Relaxed surfaces of InRbAsBiCs2 (Ima2)

Miller indices refer to the conventional cell with roughly a = 7.5 Å, b = 16.5 Å, c = 8.1 Å. A slab's termination, or an adsorbate's site, needn't be the most stable one. Unless it was free, the lattice is the bulk crystal's, which may come from another functional.

A (010) slab (4 As, 4 Bi, 8 Cs, 4 In and 4 Rb atoms), relaxed in r2SCAN+rVV10:
24
Lattice="7.4028 0 0 0 8.2662 0 0 0 30.7356" pbc="T T F"
Cs 5.552 2.334 8.254
Cs 1.851 5.937 8.466
Bi 1.851 2.342 9.445
As 5.552 5.443 9.918
In 0.009 3.95 11.234
In 3.692 3.95 11.234
Rb 0.009 7.999 11.229
Rb 3.693 7.999 11.229
As 1.851 5.431 12.596
Bi 5.552 2.319 12.962
Cs 5.552 5.973 13.941
Cs 1.851 2.252 14.312
Cs 1.851 6.386 16.424
Cs 5.552 1.839 16.795
Bi 5.552 6.452 17.773
As 1.851 1.298 18.14
Rb 0.009 3.866 19.507
Rb 3.693 3.866 19.507
In 0.009 8.083 19.501
In 3.692 8.083 19.501
As 5.552 1.31 20.818
Bi 1.851 6.475 21.291
Cs 1.851 1.804 22.269
Cs 5.552 6.467 22.482

A (141) slab (8 As, 8 Bi, 16 Cs, 8 In and 8 Rb atoms), relaxed in r2SCAN+rVV10 with the first 24 atoms held:
48
Lattice="11.0965 0 0 4.3291 13.7808 0 0 0 32.4111" pbc="T T F"
Rb 5.346 0.145 13.76
In 10.976 0.087 13.803
As 4.065 11.154 14.112
Bi 10.388 10.39 14.249
Cs 5.085 3.948 14.302
As 2.206 1.235 14.667
Cs 10.916 3.945 14.72
Cs 7.837 7.452 14.803
Cs 13.102 7.854 14.916
Bi 8.528 0.889 15.362
Rb 7.206 11.719 15.413
In 12.835 11.661 15.456
Rb 4.737 9.512 17.066
In 10.366 9.454 17.109
As 10.223 6.74 17.418
Bi 5.449 5.977 17.555
Cs 4.475 13.315 17.609
As 12.693 10.602 17.974
Cs 10.306 13.312 18.026
Cs 2.898 3.038 18.109
Cs 8.163 3.44 18.223
Rb 13.364 7.305 18.719
Bi 7.919 10.256 18.668
In 7.897 7.247 18.763
Cs 2.256 2.681 8.489
Rb 10.043 5.127 10.259
Bi 11.024 1.033 10.926
As 4.638 1.748 10.857
In 4.99 4.376 10.87
Cs 4.642 8.245 11.445
Cs 7.014 12.359 11.493
Cs 12.737 11.991 11.613
Bi 2.302 5.285 11.686
As 7.032 5.686 11.658
Rb 7.857 2.327 11.855
In 2.305 2.308 12.168
In 5.345 5.152 20.422
Rb 10.784 5.17 20.585
Bi 11.59 1.59 20.919
Cs 10.726 9.035 20.887
As 5.159 2.505 21.059
Cs 5.374 8.935 21.21
As 7.683 6.181 21.271
Cs 7.809 13.214 21.536
In 2.683 3.226 21.741
Bi 2.921 6.105 22.063
Rb 8.342 2.584 22.233
Cs 5.799 4.956 24.036

A (011) slab (4 As, 4 Bi, 8 Cs, 4 In and 4 Rb atoms), relaxed in r2SCAN+rVV10 with the first 9 atoms held:
24
Lattice="7.4028 0 0 3.7014 9.2383 0 0 0 31.1656" pbc="T T F"
Cs 5.552 6.955 12.572
As 9.254 5.516 12.677
As 5.552 3.047 13.912
Cs 1.851 2.1 15.001
Rb 3.701 5.426 15.583
Rb 7.403 5.426 15.583
Cs 5.552 0.033 16.459
Bi 5.552 8.141 17.147
Bi 9.254 5.05 18.694
Rb 3.925 1.522 8.334
Cs 9.198 5.217 9.127
Bi 5.55 4.379 9.754
Bi 1.845 1.404 11.224
Cs 5.632 0.13 11.837
In 3.712 3.614 11.978
In 7.387 3.621 11.985
Cs 5.533 3.835 19.333
In 3.71 7.323 19.319
In 7.397 7.341 19.384
Cs 1.521 1.359 19.955
As 9.26 9.17 20.122
As 5.543 6.876 21.295
Cs 9.623 6.044 22.325
Rb 7.331 9.217 22.818

A (121) slab (6 As, 6 Bi, 12 Cs, 6 In and 6 Rb atoms), relaxed in r2SCAN+rVV10 with the first 15 atoms held:
36
Lattice="9.9522 0 0 0.6797 11.0757 0 0 0 30.8347" pbc="T T F"
Cs 4.864 2.64 12.75
Cs 4.77 7.921 12.777
Cs 1.475 10.881 13.471
Cs 1.254 5.052 13.866
Rb 7.651 10.85 14.226
In 7.266 5.234 14.286
As 8.492 2.828 14.719
As 4.824 5.527 15.48
Bi 8.689 7.599 15.489
Bi 4.443 10.333 15.863
Rb 5.595 2.333 16.519
In 5.89 7.792 16.579
Cs 2.111 7.757 17.337
Cs 1.337 1.962 17.364
Cs 7.995 4.922 18.058
Cs 7.821 2.898 8.415
Rb 0.87 5.906 9.34
Cs 4.586 10.957 9.352
In 10.608 10.971 10.094
Bi 1.31 2.483 10.532
As 2.009 8.842 10.469
As 7.444 0.451 10.899
Bi 7.204 5.183 11.271
Rb 8.822 8.262 11.751
In 8.626 2.701 11.999
Cs 8.558 9.975 18.534
In 4.619 10.407 18.834
Rb 4.408 4.96 18.976
As 5.676 7.997 19.306
Bi 5.569 1.633 20.091
Bi 1.125 4.413 20.442
As 2.359 10.773 20.353
In 2.761 2.095 20.729
Rb 2.643 7.548 21.382
Cs 9.044 1.679 21.903
Cs 5.542 9.841 22.313
